Relaxed structures from a DFT study of these cases:
- the reaction Hf* + N2H4(g) → Hf(N2H4)* at a top Hf atom (originally bonded to 4 O and 3 Cl) on chlorinated monoclinic HfO2(-111), with 9.2 Cl per nm²
- the reaction Hf(N2H4)* + 4 Cl* → Hf vacancy + HfCl4(N2H4)(g) at a top Hf atom (originally bonded to 4 O and 3 Cl) on chlorinated monoclinic HfO2(-111), with 9.2 Cl per nm²
- the reaction Hf* + 4 Cl* → Hf vacancy + HfCl4(g) at a top Hf atom (originally bonded to 4 O and 3 Cl) on chlorinated monoclinic HfO2(-111), with 9.2 Cl per nm²
- the reaction Hf* + 4 Cl* + N2H4(g) → Hf vacancy + HfCl4(N2H4)(g) at a top Hf atom (originally bonded to 4 O and 3 Cl) on chlorinated monoclinic HfO2(-111), with 9.2 Cl per nm²
- a top Hf atom (originally bonded to 4 O and 3 Cl) carrying 1 N2H4 on chlorinated monoclinic HfO2(-111), with 9.2 Cl per nm²

They can include metastable forms and reference structures, such as a clean host or a free molecule. Learned potentials proposed many of the starting structures, and made any amorphous part.

A slab (24 Cl, 4 H, 36 Hf, 2 N and 60 O atoms), relaxed in r2SCAN+rVV10 with the first 42 atoms held:
126
Lattice="11.8704 0 0 -4.9449 11.0328 0 0 0 30" pbc="T T F"
Cl 4.511 2.11 6
Cl -1.092 5.788 6.001
Cl 5.171 9.465 6
Cl -0.351 2.509 6.469
Cl 5.913 6.187 6.468
Cl 0.31 9.863 6.469
Cl 7.944 3.608 6.684
Cl 2.34 7.286 6.684
Cl -3.265 10.963 6.684
Cl 7.888 0.628 6.99
Cl 2.283 4.305 6.99
Cl -3.322 7.982 6.99
O 10.39 0.469 8.192
Hf 9.594 2.335 8.177
O 4.785 4.146 8.191
Hf 3.989 6.012 8.177
O -0.821 7.824 8.192
Hf -1.616 9.69 8.177
Hf 3.752 2.41 8.281
Hf -1.853 6.087 8.281
Hf 4.413 9.765 8.281
O 4.139 0.48 8.472
O -1.466 4.158 8.473
O 4.799 7.835 8.473
Hf 6.124 0.074 8.667
Hf 0.519 3.752 8.666
Hf 6.784 7.429 8.666
O 1.78 2.051 8.759
O 8.045 5.729 8.76
O 2.44 9.406 8.759
Hf 0.452 0.42 8.874
Hf 6.717 4.098 8.874
Hf 1.112 7.775 8.874
O 5.896 2.092 9.122
O 0.29 5.77 9.121
O 6.556 9.447 9.121
O -0.585 2.196 9.509
O 5.681 5.873 9.509
O 0.076 9.551 9.509
O 8.383 2.891 9.671
O 2.777 6.569 9.671
O -2.828 10.246 9.671
O 3.764 2.923 10.386
O -1.842 6.602 10.373
O 4.422 10.274 10.391
O 6.633 0.188 10.746
O 1.015 3.865 10.742
O 7.278 7.548 10.752
O 0.227 0.294 10.982
O 6.491 3.966 10.993
O 0.891 7.649 10.986
Hf 5.445 2.036 11.285
Hf -0.164 5.705 11.27
Hf 6.103 9.387 11.274
O 4.202 0.411 11.432
O -1.421 4.084 11.442
O 4.855 7.765 11.457
Hf -0.278 2.315 11.621
Hf 0.392 9.67 11.627
Hf -2.672 10.853 11.647
Hf 8.523 3.475 11.663
Hf 5.979 6.009 11.669
Hf 2.925 7.163 11.678
O 9.668 1.684 11.83
O -1.533 9.052 11.835
O 4.065 5.369 11.853
Hf 8.426 0.053 11.981
Hf 2.826 3.736 11.969
Hf -2.777 7.418 11.955
O 1.754 1.83 12.282
O 8.009 5.504 12.282
O 2.42 9.173 12.302
O 7.238 1.895 12.522
O 1.631 5.589 12.485
O -3.957 9.286 12.478
O 4.499 2.838 12.888
O -1.12 6.497 12.864
O 5.155 10.174 12.889
O -0.126 2.908 13.638
O 0.55 10.279 13.641
O 8.838 3.573 13.747
O 6.097 6.554 13.731
O -2.327 10.981 13.728
O 3.249 7.266 13.772
O 2.389 3.694 14.128
O -3.214 7.371 14.102
O 3.047 11.011 14.159
Hf 1.55 1.696 14.405
Hf 7.789 5.366 14.387
O 0.83 7.43 14.441
Hf 2.211 9.016 14.422
O 0.223 0.079 14.462
O 6.47 3.726 14.516
Hf 2.11 5.715 14.527
Hf -3.438 9.402 14.495
Hf 7.733 2.01 14.566
O 9.717 1.594 14.82
O -1.474 8.992 14.806
O 4.082 5.316 14.943
Hf 4.497 3.385 15.002
Hf -1.128 7.046 14.957
Hf 5.178 10.7 14.959
Hf -1.375 3.442 15.128
O -2.179 5.306 15.119
Hf -0.686 10.822 15.132
O 3.453 1.655 15.159
O 4.112 8.969 15.216
Hf 4.897 7.109 15.383
Cl 6.748 8.809 16.123
Cl 0.33 5.104 16.187
Cl 5.997 1.467 16.265
Cl 0.329 2.164 16.594
Cl 6.758 5.786 16.625
Cl 0.956 9.546 16.608
Cl 2.646 6.926 16.728
Cl 8.64 3.177 16.846
Cl -2.612 10.615 16.801
Cl -1.781 7.341 17.287
Cl 3.905 3.684 17.361
Cl 4.638 10.965 17.351
N 4.958 7.645 17.934
H 4.294 8.415 18.014
H 4.493 6.842 18.352
H 6.862 7.481 18.54
H 6.219 8.967 18.733
N 6.031 7.976 18.854

A slab (24 Cl, 4 H, 36 Hf, 2 N and 60 O atoms), relaxed in r2SCAN+rVV10 with the first 42 atoms held:
126
Lattice="11.8704 0 0 -4.9449 11.0328 0 0 0 30" pbc="T T F"
Cl 4.511 2.11 6
Cl -1.092 5.788 6.001
Cl 5.171 9.465 6
Cl -0.351 2.509 6.469
Cl 5.913 6.187 6.468
Cl 0.31 9.863 6.469
Cl 7.944 3.608 6.684
Cl 2.34 7.286 6.684
Cl -3.265 10.963 6.684
Cl 7.888 0.628 6.99
Cl 2.283 4.305 6.99
Cl -3.322 7.982 6.99
O 10.39 0.469 8.192
Hf 9.594 2.335 8.177
O 4.785 4.146 8.191
Hf 3.989 6.012 8.177
O -0.821 7.824 8.192
Hf -1.616 9.69 8.177
Hf 3.752 2.41 8.281
Hf -1.853 6.087 8.281
Hf 4.413 9.765 8.281
O 4.139 0.48 8.472
O -1.466 4.158 8.473
O 4.799 7.835 8.473
Hf 6.124 0.074 8.667
Hf 0.519 3.752 8.666
Hf 6.784 7.429 8.666
O 1.78 2.051 8.759
O 8.045 5.729 8.76
O 2.44 9.406 8.759
Hf 0.452 0.42 8.874
Hf 6.717 4.098 8.874
Hf 1.112 7.775 8.874
O 5.896 2.092 9.122
O 0.29 5.77 9.121
O 6.556 9.447 9.121
O -0.585 2.196 9.509
O 5.681 5.873 9.509
O 0.076 9.551 9.509
O 8.383 2.891 9.671
O 2.777 6.569 9.671
O -2.828 10.246 9.671
O 3.765 2.922 10.385
O -1.843 6.609 10.371
O 4.422 10.272 10.391
O 6.632 0.186 10.746
O 1.016 3.863 10.74
O 7.277 7.555 10.751
O 0.228 0.292 10.982
O 6.49 3.964 10.993
O 0.891 7.65 10.985
Hf 5.447 2.034 11.284
Hf -0.168 5.708 11.268
Hf 6.106 9.387 11.276
O 4.201 0.411 11.44
O -1.419 4.085 11.439
O 4.855 7.765 11.456
Hf -0.277 2.314 11.619
Hf 0.394 9.67 11.631
Hf 8.525 3.473 11.658
Hf 5.976 6.011 11.671
Hf 2.925 7.165 11.679
Hf -2.673 10.847 11.654
O 9.67 1.683 11.821
O -1.533 9.053 11.835
O 4.064 5.368 11.858
Hf 8.427 0.05 11.982
Hf 2.824 3.735 11.966
Hf -2.779 7.425 11.956
O 1.758 1.826 12.282
O 8.012 5.51 12.265
O 2.422 9.173 12.306
O 7.24 1.891 12.52
O 1.629 5.588 12.479
O -3.961 9.284 12.495
O 4.501 2.836 12.888
O -1.127 6.501 12.859
O 5.155 10.177 12.89
O -0.114 2.909 13.632
O 0.549 10.274 13.644
O 8.839 3.575 13.736
O 6.096 6.551 13.736
O -2.34 10.975 13.741
O 3.253 7.264 13.77
O 2.398 3.695 14.124
O -3.222 7.372 14.111
O 3.045 11.005 14.162
Hf 1.551 1.694 14.404
Hf 7.802 5.365 14.364
O 0.825 7.434 14.419
Hf 2.218 9.009 14.431
O 0.22 0.068 14.479
O 6.473 3.725 14.506
Hf 2.111 5.718 14.516
Hf -3.453 9.396 14.531
Hf 7.736 2.009 14.563
O 9.724 1.599 14.775
O -1.484 8.993 14.809
Hf 4.502 3.384 14.992
O 4.082 5.317 14.968
Hf -1.124 7.049 14.953
Hf 5.175 10.704 14.96
Hf -1.371 3.442 15.116
O -2.164 5.305 15.102
Hf -0.689 10.823 15.131
O 3.45 1.661 15.167
O 4.135 8.959 15.221
Hf 4.904 7.097 15.412
Cl 0.342 5.091 16.175
Cl 6.739 8.844 16.239
Cl 5.996 1.475 16.258
Cl 0.326 2.156 16.591
Cl 6.854 5.781 16.595
Cl 0.948 9.56 16.609
Cl 2.607 6.97 16.686
Cl 8.654 3.178 16.83
Cl -2.594 10.617 16.815
Cl 9.49 0.039 17.303
Cl -1.732 7.334 17.289
Cl 3.957 3.707 17.379
N 5.03 7.248 17.953
H 4.745 6.309 18.237
H 6.002 7.304 18.242
H 4.429 9.088 18.435
H 3.356 7.934 18.805
N 4.344 8.162 18.854

A slab (24 Cl, 4 H, 36 Hf, 2 N and 60 O atoms), relaxed in r2SCAN+rVV10 with the first 42 atoms held:
126
Lattice="11.8704 0 0 -4.9449 11.0328 0 0 0 30" pbc="T T F"
Cl 4.511 2.11 6
Cl -1.092 5.788 6.001
Cl 5.171 9.465 6
Cl -0.351 2.509 6.469
Cl 5.913 6.187 6.468
Cl 0.31 9.863 6.469
Cl 7.944 3.608 6.684
Cl 2.34 7.286 6.684
Cl -3.265 10.963 6.684
Cl 7.888 0.628 6.99
Cl 2.283 4.305 6.99
Cl -3.322 7.982 6.99
O 10.39 0.469 8.192
Hf 9.594 2.335 8.177
O 4.785 4.146 8.191
Hf 3.989 6.012 8.177
O -0.821 7.824 8.192
Hf -1.616 9.69 8.177
Hf 3.752 2.41 8.281
Hf -1.853 6.087 8.281
Hf 4.413 9.765 8.281
O 4.139 0.48 8.472
O -1.466 4.158 8.473
O 4.799 7.835 8.473
Hf 6.124 0.074 8.667
Hf 0.519 3.752 8.666
Hf 6.784 7.429 8.666
O 1.78 2.051 8.759
O 8.045 5.729 8.76
O 2.44 9.406 8.759
Hf 0.452 0.42 8.874
Hf 6.717 4.098 8.874
Hf 1.112 7.775 8.874
O 5.896 2.092 9.122
O 0.29 5.77 9.121
O 6.556 9.447 9.121
O -0.585 2.196 9.509
O 5.681 5.873 9.509
O 0.076 9.551 9.509
O 8.383 2.891 9.671
O 2.777 6.569 9.671
O -2.828 10.246 9.671
O 3.77 2.92 10.358
O -1.881 6.59 10.421
O 4.454 10.28 10.382
O 6.625 0.201 10.732
O 0.989 3.858 10.729
O 7.29 7.54 10.764
O 0.232 0.273 10.998
O 6.499 3.984 10.964
O 0.88 7.648 10.998
Hf 5.46 2.009 11.229
Hf -0.198 5.712 11.277
Hf 6.122 9.371 11.281
O 4.851 7.763 11.408
O 4.209 0.408 11.481
O -1.417 4.083 11.517
Hf -0.277 2.297 11.639
Hf 5.971 5.977 11.563
Hf 8.517 3.485 11.712
Hf 2.914 7.194 11.714
Hf 0.398 9.653 11.65
Hf -2.674 10.81 11.688
O 4.057 5.37 11.837
O -1.545 9.034 11.819
Hf 8.398 0.087 11.925
O 9.664 1.697 11.856
Hf 2.782 3.772 11.905
Hf -2.783 7.427 12.05
O 1.779 1.824 12.263
O 2.467 9.21 12.256
O 7.94 5.501 12.402
O 7.223 1.982 12.471
O 1.573 5.569 12.456
O -3.952 9.258 12.572
O 4.515 2.876 12.8
O -1.112 6.528 12.931
O 5.171 10.183 12.887
O 0.512 10.065 13.637
O -0.189 2.707 13.671
O 3.037 7.235 13.752
O -2.305 10.97 13.791
O 8.874 3.557 13.878
O 8.036 0.086 13.999
O 2.517 3.726 14.015
Cl 5.775 6.729 13.99
O -3.227 7.326 14.239
Hf 1.535 1.669 14.38
Hf 7.829 5.355 14.538
Hf 1.893 5.704 14.517
Hf 2.251 9.028 14.459
O 0.248 0.094 14.561
Hf 7.612 1.987 14.627
Hf 4.525 3.162 14.75
O 6.467 3.84 14.654
Hf -3.434 9.381 14.698
Hf 5.103 10.675 14.846
O 5.678 1.433 14.887
O -1.458 8.923 14.944
O 0.908 7.472 14.956
O 0.085 5.053 15.058
Hf -1.08 6.925 15.067
Hf -0.632 10.885 15.144
Hf -1.292 3.506 15.23
O 9.622 1.584 15.373
O 3.321 1.711 15.413
O 3.873 9.288 15.503
O -2.336 5.255 15.554
Cl 3.647 5.149 16.242
Cl 6.561 8.959 16.267
Cl 0.661 2.443 16.602
Cl 1.119 10.006 16.667
Cl -2.535 10.511 16.901
Cl 6.896 5.781 16.957
Cl 7.437 2.326 17.197
Cl -0.991 7.188 17.497
N 10.242 3.623 17.693
H -2.368 5.466 17.806
H 9.942 2.703 18.015
H -0.68 3.757 18.037
N 9.399 4.6 18.348
Hf 7.159 4.209 18.961
Cl 4.882 3.698 19.127
H -2.059 4.812 19.257
Cl 7.402 6.1 20.297
Cl 8.15 2.664 20.435

A slab (24 Cl, 4 H, 36 Hf, 2 N and 60 O atoms), relaxed in r2SCAN+rVV10 with the first 42 atoms held:
126
Lattice="11.8704 0 0 -4.9449 11.0328 0 0 0 30" pbc="T T F"
Cl 4.511 2.11 6
Cl -1.092 5.788 6.001
Cl 5.171 9.465 6
Cl -0.351 2.509 6.469
Cl 5.913 6.187 6.468
Cl 0.31 9.863 6.469
Cl 7.944 3.608 6.684
Cl 2.34 7.286 6.684
Cl -3.265 10.963 6.684
Cl 7.888 0.628 6.99
Cl 2.283 4.305 6.99
Cl -3.322 7.982 6.99
O 10.39 0.469 8.192
Hf 9.594 2.335 8.177
O 4.785 4.146 8.191
Hf 3.989 6.012 8.177
O -0.821 7.824 8.192
Hf -1.616 9.69 8.177
Hf 3.752 2.41 8.281
Hf -1.853 6.087 8.281
Hf 4.413 9.765 8.281
O 4.139 0.48 8.472
O -1.466 4.158 8.473
O 4.799 7.835 8.473
Hf 6.124 0.074 8.667
Hf 0.519 3.752 8.666
Hf 6.784 7.429 8.666
O 1.78 2.051 8.759
O 8.045 5.729 8.76
O 2.44 9.406 8.759
Hf 0.452 0.42 8.874
Hf 6.717 4.098 8.874
Hf 1.112 7.775 8.874
O 5.896 2.092 9.122
O 0.29 5.77 9.121
O 6.556 9.447 9.121
O -0.585 2.196 9.509
O 5.681 5.873 9.509
O 0.076 9.551 9.509
O 8.383 2.891 9.671
O 2.777 6.569 9.671
O -2.828 10.246 9.671
O 3.77 2.92 10.382
O -1.88 6.592 10.42
O 4.455 10.277 10.375
O 6.619 0.212 10.737
O 1.001 3.849 10.731
O 7.292 7.542 10.758
O 0.237 0.274 10.997
O 6.5 3.985 10.966
O 0.874 7.645 10.996
Hf 5.443 2.021 11.257
Hf -0.192 5.711 11.278
Hf 6.128 9.362 11.27
O 4.852 7.762 11.401
O 4.203 0.409 11.486
O -1.415 4.085 11.5
Hf -0.269 2.291 11.613
Hf 5.971 5.978 11.565
Hf 8.521 3.494 11.695
Hf 2.913 7.195 11.708
Hf 0.397 9.656 11.651
Hf -2.674 10.809 11.7
O 9.665 1.698 11.845
O 4.062 5.369 11.844
O -1.547 9.036 11.828
Hf 8.395 0.082 11.915
Hf 2.798 3.765 11.95
Hf -2.781 7.423 12.05
O 2.453 9.211 12.239
O 1.781 1.819 12.295
O 7.937 5.513 12.4
O 1.583 5.562 12.448
O 7.228 1.988 12.483
O -3.955 9.254 12.577
O 4.534 2.873 12.868
O -1.114 6.53 12.93
O 5.165 10.166 12.867
O -0.166 2.744 13.626
O 0.494 10.077 13.643
O 3.018 7.253 13.738
O 8.861 3.576 13.829
O -2.305 10.968 13.805
O 8 0.053 13.979
Cl 5.781 6.739 13.986
O 2.526 3.738 14.067
O -3.214 7.327 14.251
Hf 1.525 1.675 14.407
Hf 7.835 5.354 14.547
Hf 1.878 5.724 14.513
Hf 2.239 9.035 14.462
O 0.251 0.102 14.555
Hf 7.619 1.979 14.585
O 6.481 3.842 14.705
Hf -3.424 9.383 14.705
Hf 5.11 10.633 14.814
Hf 4.53 3.183 14.873
O 5.715 1.44 14.983
O 0.066 5.059 14.993
O 0.894 7.481 14.98
O -1.459 8.927 14.993
Hf -1.302 3.493 15.105
Hf -1.089 6.915 15.082
O 9.659 1.541 15.174
Hf -0.628 10.889 15.163
O 3.3 1.703 15.415
O 3.856 9.279 15.508
O -2.323 5.228 15.553
Cl 3.622 5.315 16.226
Cl 6.557 8.978 16.268
Cl 0.427 2.522 16.651
Cl 1.116 10.002 16.692
Cl -2.565 10.551 16.913
Cl 6.931 5.899 16.952
Cl 8.301 2.798 17.121
Cl -1.057 7.091 17.53
Cl 5.032 2.864 17.686
H 9.306 5.384 18.279
Hf 6.8 4.122 18.779
N 8.888 5.036 19.151
H 9.489 4.289 19.494
Cl 5.566 5.656 20.014
H -2.123 6.646 19.96
H 8.12 6.666 20.008
N 8.931 6.074 20.162
Cl 7.306 2.576 20.442

A slab (24 Cl, 4 H, 36 Hf, 2 N and 60 O atoms), relaxed in r2SCAN+rVV10 with the first 42 atoms held:
126
Lattice="11.8704 0 0 -4.9449 11.0328 0 0 0 30" pbc="T T F"
Cl 4.511 2.11 6
Cl -1.092 5.788 6.001
Cl 5.171 9.465 6
Cl -0.351 2.509 6.469
Cl 5.913 6.187 6.468
Cl 0.31 9.863 6.469
Cl 7.944 3.608 6.684
Cl 2.34 7.286 6.684
Cl -3.265 10.963 6.684
Cl 7.888 0.628 6.99
Cl 2.283 4.305 6.99
Cl -3.322 7.982 6.99
O 10.39 0.469 8.192
Hf 9.594 2.335 8.177
O 4.785 4.146 8.191
Hf 3.989 6.012 8.177
O -0.821 7.824 8.192
Hf -1.616 9.69 8.177
Hf 3.752 2.41 8.281
Hf -1.853 6.087 8.281
Hf 4.413 9.765 8.281
O 4.139 0.48 8.472
O -1.466 4.158 8.473
O 4.799 7.835 8.473
Hf 6.124 0.074 8.667
Hf 0.519 3.752 8.666
Hf 6.784 7.429 8.666
O 1.78 2.051 8.759
O 8.045 5.729 8.76
O 2.44 9.406 8.759
Hf 0.452 0.42 8.874
Hf 6.717 4.098 8.874
Hf 1.112 7.775 8.874
O 5.896 2.092 9.122
O 0.29 5.77 9.121
O 6.556 9.447 9.121
O -0.585 2.196 9.509
O 5.681 5.873 9.509
O 0.076 9.551 9.509
O 8.383 2.891 9.671
O 2.777 6.569 9.671
O -2.828 10.246 9.671
O 3.769 2.92 10.368
O -1.88 6.598 10.417
O 4.451 10.276 10.381
O 6.627 0.204 10.735
O 0.996 3.853 10.731
O 7.288 7.547 10.757
O 0.235 0.275 10.997
O 6.494 3.981 10.966
O 0.878 7.647 10.998
Hf 5.462 2.008 11.232
Hf -0.2 5.715 11.281
Hf 6.127 9.366 11.265
O 4.85 7.758 11.407
O 4.207 0.408 11.469
O -1.419 4.085 11.503
Hf -0.28 2.295 11.631
Hf 5.969 5.978 11.563
Hf 8.514 3.491 11.704
Hf 2.912 7.191 11.717
Hf 0.397 9.656 11.655
Hf -2.672 10.819 11.696
O 9.659 1.696 11.846
O -1.543 9.043 11.833
Hf 8.394 0.083 11.933
Hf 2.779 3.761 11.919
O 4.062 5.36 11.856
Hf -2.779 7.428 12.047
O 1.77 1.824 12.296
O 2.457 9.203 12.256
O 7.934 5.521 12.388
O 7.221 1.984 12.489
O 1.573 5.566 12.458
O -3.948 9.264 12.572
O 4.513 2.838 12.822
O -1.114 6.537 12.925
O 5.169 10.166 12.866
O 0.51 10.109 13.644
O -0.178 2.737 13.65
O 8.863 3.581 13.832
O 3.03 7.232 13.753
O -2.293 10.993 13.803
O 8.005 0.052 14.002
O 2.524 3.735 14.038
Cl 5.787 6.762 13.991
O -3.212 7.34 14.245
Hf 1.516 1.681 14.423
Hf 7.85 5.366 14.544
Hf 1.884 5.704 14.519
Hf 2.252 9.032 14.472
O 0.265 0.08 14.578
Hf 7.65 1.99 14.631
O 6.45 3.881 14.669
Hf -3.393 9.389 14.689
Hf 4.534 3.17 14.762
Hf 5.127 10.615 14.811
O 0.073 5.055 15.011
O 0.918 7.474 14.993
O -1.433 8.944 14.959
O 5.726 1.478 15.054
O 9.704 1.509 15.125
Hf -1.069 6.929 15.098
Hf -1.33 3.491 15.158
Hf -0.616 10.905 15.167
O 3.312 1.728 15.43
O -2.316 5.273 15.546
O 3.885 9.245 15.504
Cl 3.675 5.153 16.268
Cl 6.623 8.939 16.304
Cl 0.444 2.516 16.658
N 6.926 5.835 16.685
H 6.304 6.647 16.674
Cl 1.133 10 16.685
Cl 8.309 2.96 16.93
H 6.314 5.036 16.865
Cl -2.535 10.55 16.906
Cl -1.126 7.17 17.509
H 8.436 5.258 17.848
N 7.695 5.957 17.916
H 8.197 6.846 17.877
Cl 5.623 3.792 18.886
Cl 5.428 7.638 19.295
Hf 6.476 5.685 20.009
Cl 8.695 5.765 20.72
Cl 5.434 5.364 22.055

A molecule (4 Cl, 4 H, 1 Hf and 2 N atoms), relaxed in r2SCAN+rVV10:
11
pbc="F F F"
Hf 0.091 1.191 -0.762
Cl 1.327 -0.405 -1.956
Cl -2.205 0.806 -0.487
Cl 1.195 2.365 0.935
Cl 0 2.879 -2.374
N 0.214 -0.485 0.909
N -0.353 -1.808 0.641
H 1.182 -0.651 1.178
H -0.229 -0.166 1.768
H -1.318 -1.622 0.373
H 0.096 -2.106 -0.224
